Relaxed structures from a DFT study of the gas-phase reaction Hf(CH3)2Cp2 + SiF(OSiH3)3 → Hf(CH3)Cp2F + Si(CH3)(OSiH3)3; second reactant: a molecular model of a fluoride, surface modeled: silica

They can include metastable forms and fragments. Learned potentials proposed many of the starting structures.

The products' complex (12 C, 1 F, 25 H, 1 Hf, 3 O and 4 Si atoms, singlet), relaxed in ωB97X-D3(BJ):
46
pbc="F F F"
Hf 1.294 -1.1 0.653
C 0.052 -2.671 1.684
H -0.718 -2.201 2.319
H 0.623 -3.361 2.329
H -0.476 -3.287 0.936
C -2.503 1.247 1.314
H -2.133 2.023 2.001
H -1.906 0.335 1.451
H -3.548 1.026 1.581
C 1.466 -2.594 -1.358
H 0.529 -2.918 -1.811
C 2.167 -3.257 -0.319
H 1.877 -4.195 0.149
C 3.295 -2.472 0.019
H 4.038 -2.716 0.778
C 3.298 -1.325 -0.823
H 4.042 -0.528 -0.82
C 2.173 -1.409 -1.677
H 1.869 -0.667 -2.416
C 1.222 1.144 1.797
H 0.589 1.901 1.334
C 0.814 0.2 2.764
H -0.181 0.119 3.2
C 1.922 -0.644 3.056
H 1.922 -1.473 3.762
C 3.011 -0.22 2.264
H 4.01 -0.653 2.262
C 2.574 0.874 1.464
H 3.177 1.431 0.748
F -0.194 -0.266 -0.321
Si -2.406 1.82 -0.436
O -3.515 3 -0.657
Si -3.963 3.894 -1.957
H -5.254 3.397 -2.497
H -4.124 5.309 -1.537
H -2.928 3.814 -3.023
O -0.945 2.465 -0.79
Si 0.231 2.219 -1.901
H 0.431 3.483 -2.657
H -0.109 1.138 -2.857
H 1.513 1.89 -1.226
O -2.75 0.636 -1.502
Si -2.626 -0.978 -1.748
H -3.85 -1.402 -2.478
H -2.562 -1.723 -0.466
H -1.451 -1.306 -2.591
